Relaxed point defects in Ni2K2Ti2O7 (P-31m)

Each is one defect in a periodic cell, named by the atoms that it adds and removes. Nearby atoms may have rearranged, and its site needn't be the most stable one. Unless it was free, the lattice is the bulk crystal's, which may come from another functional.

One O vacancy (K16Ni16O55Ti16), relaxed in r2SCAN+U:
103
Lattice="5.2409 9.0775 0 5.2409 -9.0775 0 0 0 -13.827" pbc="T T T"
Ni 2.553 -1.493 -13.811
Ni 7.792 1.501 -13.815
Ni 5.157 -6.073 -13.69
Ni 2.533 1.331 -13.588
O 9.698 -1.321 -12.864
O 6.969 -3.023 -12.662
O 4.311 -1.537 -12.65
O 6.941 -0.027 -12.697
O 6.915 3.041 -12.669
O 4.325 4.559 -12.695
O 6.926 6.088 -12.683
O 4.344 -4.509 -12.615
O 4.312 1.54 -12.593
O 6.911 -6.137 -12.506
O 9.437 1.612 -12.47
Ti 5.336 -8.886 -12.423
Ti 7.815 -4.571 -12.24
Ti 5.187 -0.009 -12.238
Ti 7.807 4.563 -12.249
K 7.866 -1.475 -10.488
O 0.294 0 -10.518
K 5.237 6.126 -10.477
K 5.248 -3.022 -10.379
O 5.241 -0.039 -10.373
K 7.798 1.542 -10.393
K 5.223 3.085 -10.382
O 2.666 4.606 -10.376
O 7.765 4.583 -10.382
K 5.21 -6.045 -10.322
K 2.648 -1.519 -10.338
K 2.655 1.559 -10.24
Ti 0.049 0.002 -8.627
Ti 7.874 -4.49 -8.511
Ti 5.258 -0.007 -8.51
Ti 7.829 4.56 -8.518
O 8.759 0.008 -8.222
O 6.106 -4.529 -8.109
O 3.494 -3.005 -8.098
O 0.882 -1.509 -8.088
O 6.144 -1.536 -8.108
O 3.498 0.005 -8.074
O 0.884 1.522 -8.108
O 6.117 1.542 -8.122
O 3.488 3.049 -8.076
O 8.728 3.033 -8.126
O 6.076 4.56 -8.068
O 3.524 6.104 -8.076
Ni 7.862 1.513 -6.969
Ni 5.233 -6.05 -6.943
Ni 5.242 -3.025 -6.93
Ni 2.618 -1.511 -6.906
Ni 7.878 -1.492 -6.943
Ni 2.616 1.517 -6.907
Ni 5.229 3.035 -6.915
Ni 5.237 6.074 -6.897
O 4.378 -4.544 -5.757
O 6.983 -3.013 -5.77
O 6.981 0.003 -5.787
O 9.584 1.53 -5.788
O 6.973 2.996 -5.776
O 6.951 -6.085 -5.749
O 4.356 -1.536 -5.745
O 9.606 -1.485 -5.677
O 1.775 0.003 -5.728
O 4.348 1.534 -5.735
O 4.365 4.542 -5.713
O 6.976 6.059 -5.721
Ti 5.257 -9.03 -5.303
Ti 7.832 -4.554 -5.334
Ti 5.222 -0.001 -5.331
Ti 7.854 4.515 -5.339
K 5.206 -6.042 -3.509
O 7.75 -4.548 -3.472
K 5.196 -3.05 -3.454
K 7.793 -1.562 -3.522
O 5.212 -0.009 -3.462
K 7.844 1.483 -3.474
O 7.866 4.438 -3.476
K 5.214 5.977 -3.504
O 5.32 -8.84 -3.409
K 2.592 -1.539 -3.435
K 2.617 1.496 -3.432
K 5.231 2.982 -3.446
Ti 7.825 -4.56 -1.601
Ti 10.358 -0.149 -1.578
Ti 5.195 -0.04 -1.59
Ti 7.842 4.466 -1.605
O 8.571 -0.064 -1.305
O 6.081 7.425 -1.335
O 3.492 -3.106 -1.207
O 8.713 -3.015 -1.218
O 6.059 -1.594 -1.205
O 3.438 -0.032 -1.152
O 6.059 1.495 -1.157
O 3.45 3.003 -1.211
O 6.067 4.488 -1.206
O 6.081 -4.654 -1.101
O 8.735 2.946 -1.146
O 0.666 1.13 -0.549
Ni 7.81 -1.526 -0.065
Ni 5.22 6.033 -0.077
Ni 5.195 -3.056 -0.003
Ni 5.169 3.007 -0.017
